Relaxed surfaces of YPt2B (P6222)

Miller indices refer to the conventional cell with roughly a = 5.3 Å, c = 7.9 Å. A slab's termination, or an adsorbate's site, needn't be the most stable one. Unless it was free, the lattice is the bulk crystal's, which may come from another functional.

A (10-10) slab (18 B, 36 Pt and 18 Y atoms), relaxed in r2SCAN with the first 28 atoms held:
72
Lattice="9.5765 0 0 3.6606 8.8493 0 0 0 29.1278" pbc="T T F"
Pt 2.883 0.463 12.259
Pt 8.9 1.012 12.259
Pt 9.501 4.887 12.259
Pt 5.942 5.437 12.259
Y 5.891 0.737 12.962
B 9.201 2.95 12.962
Y 2.933 5.162 12.962
B 6.243 7.374 12.962
Pt 1.53 2.487 13.665
Pt 7.295 3.413 13.665
Pt 8.148 6.912 13.665
Pt 4.337 7.837 13.665
Pt 4.412 2.95 14.368
Pt 11.031 7.374 14.368
Y 2.946 0.369 15.267
Y 8.837 1.106 15.267
B 6.255 2.581 15.267
B 2.57 3.318 15.267
Y 9.564 4.793 15.267
Y 5.879 5.531 15.267
B 3.297 7.006 15.267
B 9.188 7.743 15.267
Pt 5.891 0.737 16.166
Pt 2.933 5.162 16.166
Pt 1.404 2.675 16.869
Pt 7.421 3.224 16.869
Pt 8.022 7.1 16.869
Pt 4.463 7.649 16.869
Pt 1.556 2.734 7.989
Pt 4.31 7.591 7.989
B 1.104 0.737 8.286
Y 4.372 2.969 8.465
B 7.723 5.161 8.548
Y 11.069 7.357 8.467
Pt 9.595 4.74 8.928
Pt 5.851 5.585 8.922
Pt 3.041 0.387 8.965
Pt 8.748 1.087 8.978
Pt 5.889 0.738 9.77
Pt 2.935 5.163 9.775
B 7.751 0.408 10.631
B 4.024 1.065 10.627
Y 7.413 3.279 10.59
B 4.843 4.819 10.599
B 10.605 5.507 10.603
Y 8.027 7.046 10.59
Y 1.46 2.594 10.67
Y 4.409 7.728 10.67
Pt 4.427 2.954 11.508
Pt 11.017 7.37 11.516
B 1.085 0.737 17.581
Y 4.412 2.95 17.578
B 7.741 5.162 17.581
Y 11.031 7.377 17.57
Pt 3.044 0.289 18.191
Pt 5.782 5.61 18.192
Pt 8.843 1.387 18.414
Pt 9.559 4.511 18.416
Pt 5.937 0.789 19.062
Pt 2.889 5.113 19.059
B 7.858 0.397 19.831
B 10.544 5.504 19.83
B 4.002 1.035 19.904
Y 1.628 2.466 19.865
Y 7.197 3.432 19.866
B 4.822 4.863 19.903
Y 8.118 7.001 19.862
Y 4.368 7.748 19.862
Pt 11.033 7.375 20.456
Pt 4.411 2.949 20.59
Pt 2.868 0.073 21.299
Pt 5.958 5.824 21.298

A (10-10) slab (9 B, 18 Pt and 9 Y atoms), relaxed in r2SCAN with the first 12 atoms held:
36
Lattice="5.3223 0 0 0 7.9613 0 0 0 28.4249" pbc="T T F"
Pt 4.105 0 12.259
Pt 1.217 2.654 12.259
B 2.661 1.327 12.962
Y 2.661 5.308 12.962
Pt 1.217 0 13.665
Pt 4.105 2.654 13.665
Pt 0 5.308 14.368
Y 3.992 0 15.267
Y 1.331 2.654 15.267
B 3.992 3.981 15.267
B 1.331 6.634 15.267
Pt 2.661 5.308 16.166
Pt 3.924 2.789 7.977
Pt 1.398 7.826 7.977
B 0 1.327 8.267
Y 0 5.308 8.399
Pt 1.394 2.746 8.877
Pt 3.928 7.869 8.877
Pt 2.661 5.308 9.77
Y 3.951 2.655 10.65
B 1.325 3.91 10.59
B 3.997 6.705 10.59
Y 1.371 7.96 10.65
Pt 0 5.308 11.505
Pt 3.903 2.673 16.868
Pt 1.42 7.942 16.868
Y 0 5.308 17.545
B 0 1.327 17.561
Pt 3.778 0.137 18.384
Pt 1.545 2.517 18.384
Pt 2.661 5.308 19.138
Y 4.092 2.74 19.777
B 1.294 3.852 19.848
B 4.029 6.763 19.848
Y 1.23 7.875 19.777
Pt 0 5.308 20.443

A (11-21) slab (15 B, 30 Pt and 15 Y atoms), relaxed in r2SCAN with the first 19 atoms held:
60
Lattice="9.2185 0 0 4.6093 8.3943 0 0 0 27.4988" pbc="T T F"
Pt 9.921 2.961 11.749
Y 6.914 2.925 11.856
Pt 3.906 2.889 11.964
B 2.305 4.183 12.277
B 9.219 1.244 12.698
B 6.914 6.7 13.118
Pt 8.516 7.994 13.432
Y 11.523 7.958 13.539
Pt 5.312 7.923 13.646
Pt 3.203 5.02 13.96
Pt 6.015 5.02 13.96
Y 9.219 5.02 13.96
Pt 5.312 2.117 14.273
Y 2.305 2.081 14.38
Pt 8.516 2.045 14.488
B 6.914 3.339 14.801
B 4.609 0.401 15.222
B 11.523 5.856 15.642
Pt 13.125 7.151 15.956
B 9.238 2.84 7.948
B 6.962 8.294 8.244
Pt 3.885 1.196 8.485
Y 6.896 1.246 8.528
Pt 0.777 1.178 8.628
Pt 5.862 6.711 8.842
Pt 12.35 6.606 8.912
Y 9.192 6.659 8.895
Pt 5.401 3.772 9.243
Y 2.403 3.747 9.299
Pt 8.513 3.827 9.46
B 6.877 5.161 9.675
B 4.675 2.091 10.178
B 11.534 7.518 10.521
Pt 8.48 0.484 10.895
Pt 5.327 0.341 11.141
Y 2.289 0.387 11.05
Y 4.593 5.873 11.396
Pt 7.818 5.883 11.433
Pt 10.61 5.859 11.431
Y 6.928 7.063 16.071
Pt 9.931 7.08 16.162
Y 4.582 4.159 16.531
Pt 7.787 4.158 16.511
Pt 10.591 4.184 16.484
Pt 9.914 1.29 16.778
Y 6.858 1.237 16.876
Pt 3.813 1.157 16.986
B 2.293 2.534 17.391
B 4.671 7.934 17.753
B 6.932 4.94 18.323
Pt 8.516 6.319 18.411
Y 11.593 6.25 18.602
Pt 5.387 6.264 18.71
Pt 5.902 3.3 19.029
Y 9.162 3.331 18.982
Pt 3.121 3.391 19.02
Pt 5.383 0.255 19.094
Y 2.296 0.357 19.335
Pt 8.45 0.405 19.447
B 6.825 1.605 19.625

A (20-21) slab (15 B, 30 Pt and 15 Y atoms), relaxed in r2SCAN with the first 24 atoms held:
60
Lattice="5.3223 0 0 2.6612 16.5764 0 0 0 26.4315" pbc="T T F"
Pt 1.444 8.719 11.214
Y 5.322 11.464 11.277
Pt 6.766 14.209 11.34
B 3.992 4.45 11.646
Y 1.331 5.725 12.015
Pt 1.217 0.181 12.077
Pt 5.322 2.926 12.14
B 5.322 15.288 12.384
Pt 2.661 11.073 12.627
Pt 3.879 13.818 12.69
Y 3.992 8.274 12.753
B 6.653 9.549 13.122
Pt 6.766 16.367 13.428
Y 2.661 2.535 13.491
Pt 4.105 5.279 13.553
B 3.992 12.098 13.86
Y 6.653 13.372 14.228
Pt 6.54 7.829 14.291
Pt 5.322 10.573 14.354
B 2.661 6.359 14.597
Pt 5.322 2.144 14.841
Pt 1.217 4.889 14.904
Y 3.992 15.921 14.966
B 3.992 0.62 15.335
Pt 3.849 1.686 7.989
B 5.146 0.183 8.145
Pt 5.283 12.299 8.434
Pt 6.614 15.118 8.375
Y 6.619 9.46 8.479
B 4.115 10.687 8.792
Pt 1.4 1.194 8.901
Y 5.309 3.869 9.12
Pt 1.5 6.429 9.257
B 6.721 13.378 9.428
Y 3.991 14.726 9.662
Pt 3.896 9.006 9.85
Pt 2.656 11.752 9.86
B 5.368 7.548 10.104
Pt 2.621 3.457 10.405
Pt 3.884 6.125 10.416
Y 3.922 0.644 10.546
B 1.323 1.877 10.866
Pt 4.141 7.383 15.693
Y 2.633 10.229 15.679
Pt 4.037 12.951 15.752
B 1.392 3.178 16.079
Y 3.961 4.455 16.464
Pt 2.689 1.659 16.585
Pt 6.524 15.561 16.603
B 2.673 14.131 16.889
Pt 6.491 12.695 17.126
Y 1.346 7.064 17.183
Pt 5.278 9.866 17.167
B 3.9 8.275 17.461
Pt 4.128 15.276 17.733
Y 5.375 1.214 17.791
Pt 1.176 4.12 17.848
B 6.706 11.025 18.209
Pt 2.684 9.523 18.504
Y 3.905 12.257 18.504

A (0001) slab (12 B, 24 Pt and 12 Y atoms), relaxed in r2SCAN:
48
Lattice="5.3223 0 0 0 9.2185 0 0 0 31.2227" pbc="T T F"
B 2.661 0 8.155
Pt 1.109 0.721 9.018
Y 3.896 2.382 8.978
Pt 1.157 3.894 9.009
Pt 4.166 5.324 9.009
Y 1.426 6.836 8.978
Pt 4.213 8.497 9.018
B 1.376 2.334 10.296
B 3.946 6.884 10.296
Y 2.661 0 11.596
Pt 5.304 1.434 11.605
Y 0 4.609 11.591
Pt 0.018 7.784 11.605
Pt 2.673 3.202 11.651
Pt 2.65 6.017 11.651
B 4.001 2.308 12.971
B 1.321 6.91 12.971
Pt 4.098 0.695 14.272
Y 1.32 2.305 14.285
Pt 3.871 3.9 14.3
Pt 1.451 5.318 14.3
Y 4.002 6.913 14.285
Pt 1.224 8.524 14.272
B 2.661 0 15.609
B 0 4.609 15.614
Pt 1.21 0.709 16.923
Y 3.981 2.304 16.938
Y 1.341 6.914 16.938
Pt 4.113 8.51 16.923
Pt 1.437 3.914 16.95
Pt 3.885 5.304 16.95
B 1.34 2.301 18.251
B 3.983 6.918 18.251
Y 2.661 0 19.632
Pt 0.012 1.408 19.571
Pt 2.643 3.175 19.618
Y 0 4.609 19.626
Pt 2.679 6.044 19.618
Pt 5.311 7.811 19.571
B 4.037 2.275 20.926
B 1.285 6.943 20.926
Pt 3.818 0.715 22.214
Y 1.235 2.227 22.244
Pt 3.77 3.888 22.205
Pt 1.552 5.33 22.205
Y 4.087 6.991 22.244
Pt 1.504 8.503 22.214
B 0 4.609 23.068

A (11-22) slab (15 B, 30 Pt and 15 Y atoms), relaxed in r2SCAN:
60
Lattice="9.2185 0 0 0 9.5765 0 0 0 25.0748" pbc="T T F"
Y 6.98 3.794 7.838
Pt 0.62 3.835 7.899
B 2.292 8.449 7.925
B 0.084 1.884 8.106
Pt 4.054 3.848 8.129
Y 4.567 6.645 8.129
Pt 7.754 6.573 8.08
Pt 1.293 6.717 8.141
B 2.338 4.983 8.283
Pt 3.862 0.057 8.374
Y 6.917 9.482 8.512
Pt 0.69 0.005 8.555
Pt 5.392 2.166 9.794
Y 2.339 2.23 9.864
B 6.934 6.961 9.882
Pt 8.446 2.054 10.033
B 4.67 0.282 10.26
Pt 5.997 5.138 10.327
Y 0.011 5.174 10.354
Pt 3.158 5.209 10.375
Pt 8.482 8.182 10.597
B 6.902 3.301 10.717
Y 2.272 8.077 10.721
Pt 5.307 7.949 10.792
Pt 0.7 0.786 12.041
Pt 3.91 0.618 12.171
Y 6.924 0.712 12.188
B 2.325 5.519 12.23
Pt 1.43 3.661 12.537
Y 4.593 3.661 12.537
Pt 7.823 3.661 12.537
B 0.006 8.449 12.537
B 2.325 1.802 12.844
Y 6.924 6.609 12.887
Pt 3.91 6.703 12.903
Pt 0.7 6.535 13.033
Pt 5.307 8.948 14.283
B 6.902 4.02 14.357
Y 2.272 8.821 14.354
Pt 8.482 8.716 14.478
Y 0.011 2.147 14.721
Pt 3.158 2.112 14.699
Pt 5.997 2.183 14.748
B 4.67 7.039 14.815
Pt 8.446 5.268 15.042
B 6.934 0.36 15.192
Y 2.339 5.091 15.21
Pt 5.392 5.155 15.281
Pt 0.69 7.316 16.519
Y 6.917 7.416 16.563
Pt 3.862 7.264 16.701
B 2.338 2.338 16.792
Pt 1.293 0.604 16.934
Y 4.567 0.676 16.946
Pt 4.054 3.473 16.946
Pt 7.754 0.748 16.995
B 0.084 5.437 16.969
B 2.292 8.448 17.15
Pt 0.62 3.486 17.176
Y 6.98 3.527 17.236

A (21-30) slab (18 B, 36 Pt and 18 Y atoms), relaxed in r2SCAN with the first 26 atoms held:
72
Lattice="7.9613 0 0 0 14.0815 0 0 0 25.4871" pbc="T T F"
Pt 5.308 11.524 10.869
Pt 2.654 10.144 11.134
Y 0 1.509 11.326
B 3.981 1.509 11.326
B 1.327 8.549 11.326
Y 5.308 8.549 11.326
Pt 2.654 6.955 11.517
Pt 5.308 5.575 11.783
Pt 0 12.445 11.931
Y 2.654 4.023 12.197
B 6.634 4.023 12.197
Pt 0 9.684 12.463
Pt 5.308 2.472 12.611
Pt 2.654 1.091 12.876
Y 0 6.538 13.068
B 3.981 6.538 13.068
B 1.327 13.579 13.068
Y 5.308 13.579 13.068
Pt 2.654 11.984 13.26
Pt 5.308 10.604 13.525
Pt 0 3.392 13.673
Y 2.654 9.052 13.939
B 6.634 9.052 13.939
Pt 0 0.631 14.205
Pt 5.308 7.501 14.353
Pt 2.654 6.12 14.619
Y 7.912 5.177 7.903
Y 5.304 12.538 7.968
B 1.367 12.622 7.965
Pt 2.845 14.008 7.961
Pt 2.698 11.078 8.072
B 4.006 5.635 8.347
Pt 5.355 9.586 8.391
Pt 7.71 2.359 8.654
Y 2.764 8.169 8.733
B 6.773 8.213 8.788
Pt 7.843 13.704 8.787
Pt 5.648 6.431 8.996
Pt 2.362 5.254 9.306
B 1.264 3.412 9.588
Y 5.213 3.443 9.633
Y 0.057 10.572 9.557
B 3.976 10.557 9.591
Pt 2.677 1.934 9.747
Pt 5.308 0.525 10.038
Pt 0.216 7.381 9.958
B 6.701 13.069 10.4
Y 2.662 13.103 10.515
Pt 7.938 4.668 10.734
Y 5.327 4.552 14.774
B 3.961 11.546 14.842
Y 7.959 11.582 14.829
B 1.25 4.564 14.867
Pt 2.51 2.863 15.064
Pt 5.248 1.534 15.337
Pt 7.928 8.419 15.477
B 6.66 0.002 15.723
Y 2.66 13.964 15.725
Pt 0.157 5.803 16.14
Pt 5.245 12.604 16.054
Pt 2.807 10.955 16.42
Y 7.864 2.464 16.528
B 3.879 2.636 16.494
Pt 2.774 8.044 16.575
Y 5.369 9.565 16.568
B 1.303 9.516 16.651
Pt 5.25 6.473 16.874
Pt 0.14 13.464 16.982
Y 2.742 5.146 17.298
B 6.703 5.056 17.313
Pt 7.889 10.794 17.412
Pt 5.294 3.622 17.548

A (20-23) slab (18 B, 36 Pt and 18 Y atoms), relaxed in r2SCAN with the first 27 atoms held:
72
Lattice="5.3223 0 0 2.6612 21.0888 0 0 0 26.8018" pbc="T T F"
Y 5.322 0.985 11.661
Y 3.992 4.5 11.661
Y 6.653 18.559 11.661
Pt 4.105 7.554 12.192
Pt 3.879 14.583 12.192
Pt 5.322 10.94 12.339
B 3.992 12.531 12.531
B 5.322 16.046 12.531
B 3.992 19.561 12.531
Pt 2.661 0.063 12.722
Pt 1.444 3.45 12.87
Pt 3.879 17.509 12.87
Y 1.331 6.504 13.401
Y 2.661 10.018 13.401
Y 6.653 13.533 13.401
Pt 3.879 2.528 13.932
Pt 6.766 16.587 13.932
Pt 2.661 19.973 14.08
B 3.992 0.476 14.271
B 5.322 3.991 14.271
B 3.992 7.505 14.271
Pt 5.322 9.097 14.462
Pt 3.879 5.453 14.61
Pt 4.105 12.483 14.61
Y 1.331 1.478 15.141
Y 3.992 15.537 15.141
Y 5.322 19.052 15.141
Pt 4.514 18.838 7.9
Y 1.276 0.48 8.281
Y 2.741 4.052 8.406
B 2.753 19.084 8.845
Pt 6.661 17.554 8.881
B 4.076 1.47 9.009
B 6.956 15.59 8.984
Pt 5.359 3.037 9.199
Pt 2.754 13.962 9.227
Pt 6.609 20.526 9.236
Pt 4.141 6.305 9.465
Y 4.045 16.587 9.845
Y 3.891 9.372 9.996
Y 5.466 13.027 10.009
Pt 1.212 5.565 10.333
Pt 2.662 1.922 10.515
Pt 4.063 19.673 10.487
B 2.679 6.986 10.713
B 1.323 3.55 10.8
B 1.379 10.435 10.822
Pt 2.754 11.914 10.932
Pt 1.213 8.427 11.054
Pt 6.719 15.495 11.125
Pt 1.401 4.529 15.686
Pt 6.551 11.607 15.778
Pt 2.728 8.099 15.852
B 1.38 9.6 15.98
B 6.759 16.554 16.05
B 2.68 13.08 16.108
Pt 2.681 18.204 16.236
Pt 4.05 0.38 16.319
Pt 6.552 14.547 16.264
Y 5.459 6.993 16.793
Y 3.896 10.638 16.807
Y 4.061 3.447 16.973
Pt 4.325 13.438 17.212
Pt 5.242 16.985 17.377
Pt 2.754 6.084 17.586
Pt 3.996 20.651 17.571
B 4.12 18.646 17.687
B 1.661 4.453 17.845
Pt 1.385 2.487 17.907
B 2.803 0.96 18.058
Y 6.677 19.475 18.468
Pt 4.606 1.105 18.91

A (11-23) slab (18 B, 36 Pt and 18 Y atoms), relaxed in r2SCAN with the first 24 atoms held:
72
Lattice="9.2185 0 0 4.6093 11.2747 0 0 0 25.715" pbc="T T F"
Pt 8.516 6.634 11.408
Pt 5.312 10.392 11.408
Y 11.523 6.553 11.488
B 4.609 8.433 11.488
Y 11.523 10.312 11.488
Pt 5.312 6.473 11.568
Pt 8.516 10.232 11.568
Pt 1.406 1.853 12.428
Y 4.609 1.853 12.428
Pt 7.813 1.853 12.428
B 2.305 3.732 12.428
B 6.914 11.249 12.428
Pt 3.906 4.749 13.287
Pt 9.921 8.507 13.287
Pt 9.921 4.589 13.447
Y 6.914 4.669 13.367
B 9.219 6.548 13.367
Pt 3.906 8.347 13.447
Y 6.914 8.427 13.367
B 6.914 1.848 14.307
B 11.523 9.364 14.307
Y 4.609 11.243 14.307
Pt 7.813 11.243 14.307
Pt 10.624 11.243 14.307
B 9.256 0.978 7.775
Y 6.978 2.908 7.846
Pt 9.834 2.932 7.916
Y 11.481 10.229 7.921
Pt 5.321 10.403 7.925
Pt 8.058 10.417 7.87
Pt 4.097 2.887 8.105
B 2.387 3.961 8.436
Y 4.61 5.648 8.657
Pt 7.797 5.552 8.659
Pt 10.582 5.681 8.672
B 11.58 7.435 8.805
Pt 5.376 0.943 9.476
Pt 3.959 8.48 9.459
B 9.193 10.295 9.54
Y 2.306 0.989 9.576
Y 6.972 8.412 9.556
Pt 8.414 0.813 9.694
Pt 9.981 8.369 9.736
B 6.927 5.638 10.494
B 6.87 1.893 10.592
Pt 3.162 3.803 10.56
Pt 5.98 3.771 10.564
Y 9.213 3.786 10.581
Pt 5.308 6.66 15.145
Pt 8.466 2.935 15.177
B 4.644 4.695 15.238
Y 11.476 6.544 15.25
Y 2.328 2.745 15.316
Pt 8.483 6.429 15.298
Pt 5.372 2.768 15.387
Pt 5.986 9.356 16.124
B 6.911 7.482 16.24
Pt 12.415 9.384 16.229
Y 9.107 9.315 16.259
B 6.993 11.137 16.306
Pt 4.032 0.942 16.84
Pt 0.613 0.755 16.998
Y 6.946 0.771 17.037
B 9.248 2.673 17.13
Pt 9.905 4.587 17.052
Y 6.906 4.691 17.095
Pt 3.889 4.573 17.176
B 11.327 8.798 17.764
B 2.297 5.509 17.963
Y 4.593 7.407 17.959
Pt 7.594 7.211 18.097
Pt 10.359 7.164 18.074

A (11-20) slab (24 B, 48 Pt and 24 Y atoms), relaxed in r2SCAN:
96
Lattice="9.2185 0 0 0 15.9227 0 0 0 25.9446" pbc="T T F"
Y 4.596 0.083 7.881
Pt 1.344 0.208 7.862
Pt 7.774 15.831 7.891
Pt 3.757 13.208 8.637
Pt 5.561 10.679 8.747
Pt 8.336 2.764 8.941
Y 2.326 10.631 8.937
Pt 8.515 10.623 8.914
Pt 0.873 13.187 8.865
B 6.854 1.311 9.029
Y 2.176 2.675 9.03
Y 6.871 5.219 8.996
Pt 0.75 5.273 8.954
B 2.321 6.58 9.049
B 7.047 9.224 9.01
Y 7.023 13.285 8.966
B 2.297 14.722 8.96
Pt 5.225 2.638 9.199
Pt 3.783 5.151 9.204
Pt 5.991 7.828 9.94
Pt 3.291 8.06 9.968
B 4.674 12.004 9.974
Y 0.044 7.942 10.165
Y 9.201 0.005 10.33
B 0.083 11.973 10.281
Pt 3.196 0.025 10.43
B 9.14 3.986 10.361
Pt 5.974 0.007 10.454
Pt 5.348 5.308 11.507
B 6.881 6.758 11.489
B 2.379 9.2 11.468
Y 6.915 10.567 11.53
Pt 3.908 10.68 11.532
Pt 3.866 2.629 11.561
Y 2.301 5.304 11.616
Pt 5.346 13.215 11.602
Y 2.345 13.336 11.597
Y 6.905 2.632 11.705
Pt 0.782 10.59 11.692
B 6.933 14.588 11.731
B 2.259 1.327 11.756
Pt 0.701 2.718 11.85
Pt 8.426 5.34 11.776
Pt 8.524 13.222 11.775
Y 4.618 7.961 12.847
B 4.61 3.979 12.893
Pt 1.415 7.961 12.869
Pt 7.859 7.987 12.86
Pt 1.36 0.025 13.084
Y 4.6 0 13.098
Pt 7.803 -0.001 13.076
B 4.609 11.94 13.051
Pt 8.518 10.68 14.095
Pt 0.694 5.26 14.17
B 2.286 6.627 14.214
B 6.959 9.288 14.189
Y 2.313 10.593 14.24
Pt 0.793 13.302 14.169
Pt 8.437 2.629 14.252
Pt 3.873 5.254 14.343
Y 6.873 5.375 14.347
Y 6.917 13.266 14.329
Y 2.303 2.605 14.415
Pt 5.311 2.719 14.412
Pt 5.353 10.59 14.384
Pt 3.87 13.27 14.438
B 6.839 1.238 14.476
B 2.337 14.719 14.456
Pt 3.245 7.968 15.491
Pt 6.023 7.986 15.515
Y 0.017 7.966 15.615
B 0.078 11.947 15.584
B 9.136 4.012 15.663
Y 9.174 15.903 15.779
Pt 5.928 0.099 15.977
B 4.544 4.043 15.971
Pt 3.228 15.789 16.004
Pt 3.993 10.599 16.745
Pt 5.436 13.113 16.74
B 2.171 1.263 16.934
B 2.364 9.272 16.916
Y 7.043 10.636 16.915
Y 2.348 13.18 16.949
B 6.898 14.542 16.895
Pt 0.704 2.662 17.031
Y 6.893 2.67 17.008
Y 2.195 5.324 16.979
B 6.922 6.761 16.985
Pt 0.883 10.725 17.003
Pt 8.469 13.234 16.99
Pt 8.346 5.226 17.08
Pt 3.658 2.718 17.197
Pt 5.461 5.246 17.308
Pt 1.445 7.87 18.054
Y 4.622 8.045 18.063
Pt 7.874 8.169 18.083
